Relaxed structures from a DFT study of these cases:
- bis(cyclopentadienyl)dimethylhafnium adsorbed on a full inhibitor layer of pyridine (bound by pyridine → C5H4N* + ½ H2; 4.7 per nm²) on bare W(110)
- the reaction [C5H4N]* + HfCp2Me2 → Me* + [C5H4N]Hf(C5H5)2Me* (HfCp2Me2 = bis(cyclopentadienyl)dimethylhafnium) at a full inhibitor layer of pyridine (bound by pyridine → C5H4N* + ½ H2; 4.7 per nm²) on bare W(110)
- the reaction HfCp2Me2 → Hf(C5H5)2Me* + Me* (HfCp2Me2 = bis(cyclopentadienyl)dimethylhafnium) at a full inhibitor layer of pyridine (bound by pyridine → C5H4N* + ½ H2; 4.7 per nm²) on bare W(110)
- bis(cyclopentadienyl)dimethylhafnium adsorbed on a full inhibitor layer of pyridine (bound by pyridine → C5H4N* + ½ H2; 4.7 per nm²), less one molecule per cell, on bare W(110)
- the reaction [C5H4N]* + HfCp2Me2 → Me* + [C5H4N]Hf(C5H5)2Me* (HfCp2Me2 = bis(cyclopentadienyl)dimethylhafnium) at a full inhibitor layer of pyridine (bound by pyridine → C5H4N* + ½ H2; 4.7 per nm²), less one molecule per cell, on bare W(110)
- the reaction HfCp2Me2 → Hf(C5H5)2Me* + Me* (HfCp2Me2 = bis(cyclopentadienyl)dimethylhafnium) at a full inhibitor layer of pyridine (bound by pyridine → C5H4N* + ½ H2; 4.7 per nm²), less one molecule per cell, on bare W(110)

They can include metastable forms and reference structures, such as a clean host or a free molecule. Learned potentials proposed many of the starting structures, and made any amorphous part.

A slab (C42H40HfN6W84), relaxed in r2SCAN+rVV10 with the first 42 atoms held:
173
Lattice="12.9382 0 0 -5.9863 11.47 0 0 0 30" pbc="T T F"
W 3.862 0.273 6
W 11.586 0.819 6
W 6.373 1.365 6
W 1.159 1.912 6
W 8.883 2.458 6
W 3.669 3.004 6
W -1.545 3.55 6
W 6.179 4.096 6
W 0.965 4.643 6
W 8.69 5.189 6
W 3.476 5.735 6
W -1.738 6.281 6
W 5.986 6.827 6
W 0.772 7.374 6
W 8.497 7.92 6
W 3.283 8.466 6
W -1.931 9.012 6
W 5.793 9.558 6
W 0.579 10.104 6
W -4.635 10.651 6
W 3.09 11.197 6
W 0 0 8.235
W 7.724 0.546 8.235
W 2.51 1.092 8.235
W 10.235 1.639 8.235
W 5.021 2.185 8.235
W -0.193 2.731 8.235
W 7.531 3.277 8.235
W 2.317 3.823 8.235
W 10.042 4.37 8.235
W 4.828 4.916 8.235
W -0.386 5.462 8.235
W 7.338 6.008 8.235
W 2.124 6.554 8.235
W -3.09 7.101 8.235
W 4.635 7.647 8.235
W -0.579 8.193 8.235
W 7.145 8.739 8.235
W 1.931 9.285 8.235
W -3.283 9.832 8.235
W 4.441 10.378 8.235
W -0.772 10.924 8.235
W 1.164 1.908 10.441
W 8.874 2.441 10.447
W 0.982 4.635 10.439
W -1.719 6.261 10.434
W 0.763 7.391 10.446
W 3.876 0.287 10.475
W 11.576 0.798 10.474
W 6.376 1.377 10.53
W 3.69 3.017 10.478
W -1.555 3.537 10.46
W 6.168 4.099 10.472
W 8.698 5.207 10.493
W 3.462 5.735 10.469
W 5.982 6.828 10.522
W 8.481 7.907 10.499
W 3.287 8.47 10.482
W -1.937 9 10.492
W 5.798 9.562 10.46
W 0.578 10.114 10.451
W -4.631 10.643 10.492
W 3.081 11.188 10.474
W 2.601 1.117 12.609
W 10.239 1.599 12.646
W -0.112 2.688 12.626
W 7.635 3.336 12.618
W 2.277 3.762 12.637
W 10.089 4.366 12.6
W -0.377 5.423 12.576
W 2.119 6.558 12.604
W 4.592 7.657 12.597
W -0.588 8.176 12.644
W -0.83 10.892 12.644
W -3.067 7.132 12.712
W 7.163 8.747 12.698
W 1.868 9.297 12.697
W -3.313 9.839 12.681
W 4.448 10.37 12.695
W 6.934 11.427 12.658
W 7.641 0.565 12.787
W 4.897 4.92 12.791
W 5.048 2.267 12.877
W 7.26 6.03 12.866
N -1.964 5.498 14.249
C -1.276 6.761 14.217
N 2.415 5.065 14.3
C 3.516 5.985 14.26
C -2.501 11.22 14.3
C -0.566 1.577 14.431
C 6.981 1.998 14.351
C -4.013 8.066 14.38
H 3.159 0.821 14.536
N 7.609 7.505 14.498
N 10.992 1.484 14.639
C 5.176 3.653 14.745
C 2.568 9.759 14.69
N 3.94 9.953 14.71
H -1.423 11.231 14.664
C 7.921 3.04 14.759
C 7.546 4.419 14.827
C 6.143 4.792 14.794
N 5.603 2.238 14.96
H -3.044 10.623 15.034
H 8.906 2.765 15.089
H 1.326 1.29 15.343
H 4.265 3.845 15.31
H 0.782 4.276 15.327
H 8.251 5.102 15.3
H 10.42 3.852 15.414
C 1.615 4.964 15.427
H 4.406 7.566 15.44
H -0.203 8.162 15.436
C 0.266 1.31 15.531
C -2.097 4.847 15.474
H 5.85 5.538 15.515
C 3.7 6.751 15.455
C -0.793 7.254 15.472
H -2.405 8.904 15.527
C -3.437 8.595 15.583
H 5.966 7.237 15.744
C 6.961 7.632 15.711
H 5.724 10.091 15.729
C 4.657 9.938 15.843
H 9.442 1.148 15.947
C 10.507 1.29 15.872
C 1.944 9.647 15.938
H 2.58 2.766 15.991
H 0.862 9.604 15.967
H 7.568 0.575 16.118
C 1.897 5.628 16.571
C 2.972 6.55 16.59
H 3.063 0.197 16.652
C -1.706 5.387 16.654
C -1.036 6.638 16.659
C -0.238 1.175 16.823
C 7.514 8.165 16.828
C -4.091 8.647 16.776
C 2.923 2.409 16.95
C 11.322 1.202 16.994
C 7.378 0.899 17.129
C 2.677 9.595 17.116
C 4.061 9.721 17.074
C 3.185 1.056 17.289
Hf 5.365 2.266 17.29
H 8.468 2.834 17.273
H 5.086 5.103 17.419
H 1.271 5.47 17.438
H 3.174 7.142 17.471
H 6.801 4.704 17.582
H -1.857 4.817 17.563
H -0.667 7.063 17.585
H 0.433 1.049 17.664
C 7.831 2.091 17.726
H 6.927 8.194 17.737
H -3.596 9.019 17.666
C 5.79 4.406 17.878
H 0.013 10.788 17.875
C 6.51 0.255 18.041
H 10.858 1.079 17.965
H 4.669 9.697 17.969
C 3.182 3.195 18.09
H 2.172 9.468 18.068
H 3.102 4.265 18.154
C 3.587 1.016 18.637
C 7.259 2.181 19.016
H 5.716 4.552 18.961
C 3.616 2.339 19.126
H 3.853 0.125 19.183
C 6.459 1.044 19.218
H 7.401 2.989 19.715
H 5.893 0.827 20.11
H 3.921 2.649 20.115

A slab (C30H24N6W84), relaxed in r2SCAN+rVV10 with the first 42 atoms held:
144
Lattice="12.9382 0 0 -5.9863 11.47 0 0 0 25" pbc="T T F"
W 3.862 0.273 6
W 11.586 0.819 6
W 6.373 1.365 6
W 1.159 1.912 6
W 8.883 2.458 6
W 3.669 3.004 6
W -1.545 3.55 6
W 6.179 4.096 6
W 0.965 4.643 6
W 8.69 5.189 6
W 3.476 5.735 6
W -1.738 6.281 6
W 5.986 6.827 6
W 0.772 7.374 6
W 8.497 7.92 6
W 3.283 8.466 6
W -1.931 9.012 6
W 5.793 9.558 6
W 0.579 10.104 6
W -4.635 10.651 6
W 3.09 11.197 6
W 0 0 8.235
W 7.724 0.546 8.235
W 2.51 1.092 8.235
W 10.235 1.639 8.235
W 5.021 2.185 8.235
W -0.193 2.731 8.235
W 7.531 3.277 8.235
W 2.317 3.823 8.235
W 10.042 4.37 8.235
W 4.828 4.916 8.235
W -0.386 5.462 8.235
W 7.338 6.008 8.235
W 2.124 6.554 8.235
W -3.09 7.101 8.235
W 4.635 7.647 8.235
W -0.579 8.193 8.235
W 7.145 8.739 8.235
W 1.931 9.285 8.235
W -3.283 9.832 8.235
W 4.441 10.378 8.235
W -0.772 10.924 8.235
W 1.172 1.907 10.45
W -1.726 6.257 10.44
W 0.752 7.384 10.439
W 3.871 0.28 10.47
W 11.583 0.802 10.489
W 6.393 1.385 10.497
W 8.881 2.439 10.453
W 3.679 3.035 10.478
W -1.552 3.541 10.468
W 6.161 4.102 10.49
W 0.987 4.634 10.452
W 8.689 5.194 10.494
W 3.469 5.745 10.473
W 5.972 6.817 10.518
W 8.482 7.907 10.482
W 3.288 8.468 10.481
W -1.946 8.996 10.482
W 5.795 9.557 10.45
W 0.58 10.118 10.476
W -4.642 10.629 10.484
W 3.106 11.189 10.475
W 2.517 1.088 12.567
W -0.094 2.711 12.638
W 2.333 3.809 12.627
W 10.076 4.377 12.63
W -0.381 5.442 12.598
W 2.066 6.594 12.6
W 4.6 7.589 12.647
W -0.846 10.856 12.605
W 10.25 1.646 12.679
W 5.012 2.116 12.736
W 7.595 3.344 12.663
W -3.056 7.127 12.696
W -0.605 8.188 12.651
W 7.124 8.738 12.657
W 1.838 9.309 12.656
W -3.334 9.848 12.673
W 4.448 10.352 12.685
W 6.931 11.459 12.682
W 7.725 0.563 12.792
W 7.345 6.011 12.754
W 4.907 4.859 12.871
C -1.3 6.803 14.239
C 6.921 1.88 14.335
N 2.768 5.205 14.255
N -1.996 5.55 14.282
C 3.589 6.391 14.253
C -4.064 8.218 14.261
N 7.654 7.458 14.395
C -0.528 1.637 14.464
C 2.3 10.316 14.525
N 11.028 1.593 14.686
N 5.532 1.858 14.717
N 3.686 10.253 14.663
C 7.667 3.035 14.818
C 7.025 4.32 14.874
C 4.909 3.064 14.966
C 5.566 4.345 15.019
H 8.67 2.92 15.189
H 1.512 3.932 15.339
H -2.691 9.523 15.315
H 1.392 1.376 15.377
H 3.903 2.976 15.357
C 2.151 4.803 15.442
H 7.585 5.12 15.352
H -0.262 8.262 15.449
C -3.647 9.009 15.385
H 10.289 3.964 15.474
C -2.154 4.925 15.516
C 3.686 7.077 15.51
C -0.821 7.33 15.487
H 4.251 7.997 15.521
C 0.323 1.411 15.561
C 6.973 7.519 15.594
H 0.457 10.567 15.589
H 5.153 5.049 15.736
H 6.104 6.881 15.654
C 1.529 10.434 15.696
C 10.548 1.484 15.932
H 5.339 10.1 15.89
C 4.257 10.183 15.879
H 9.47 1.432 16.038
C -4.382 9.071 16.538
C 2.316 5.452 16.618
C 7.379 8.288 16.644
C -1.706 5.451 16.68
C 3.1 6.637 16.655
C -1.014 6.692 16.672
C -0.181 1.315 16.858
C 11.383 1.395 17.042
C 3.501 10.202 17.038
C 2.116 10.36 16.951
H -4.047 9.674 17.372
H 1.809 5.079 17.498
H -1.864 4.897 17.596
H -0.624 7.111 17.591
H 3.193 7.212 17.569
H 6.797 8.269 17.558
H 0.488 1.192 17.702
H 1.509 10.424 17.847
H 10.937 1.331 18.027
H 4.004 10.135 17.996
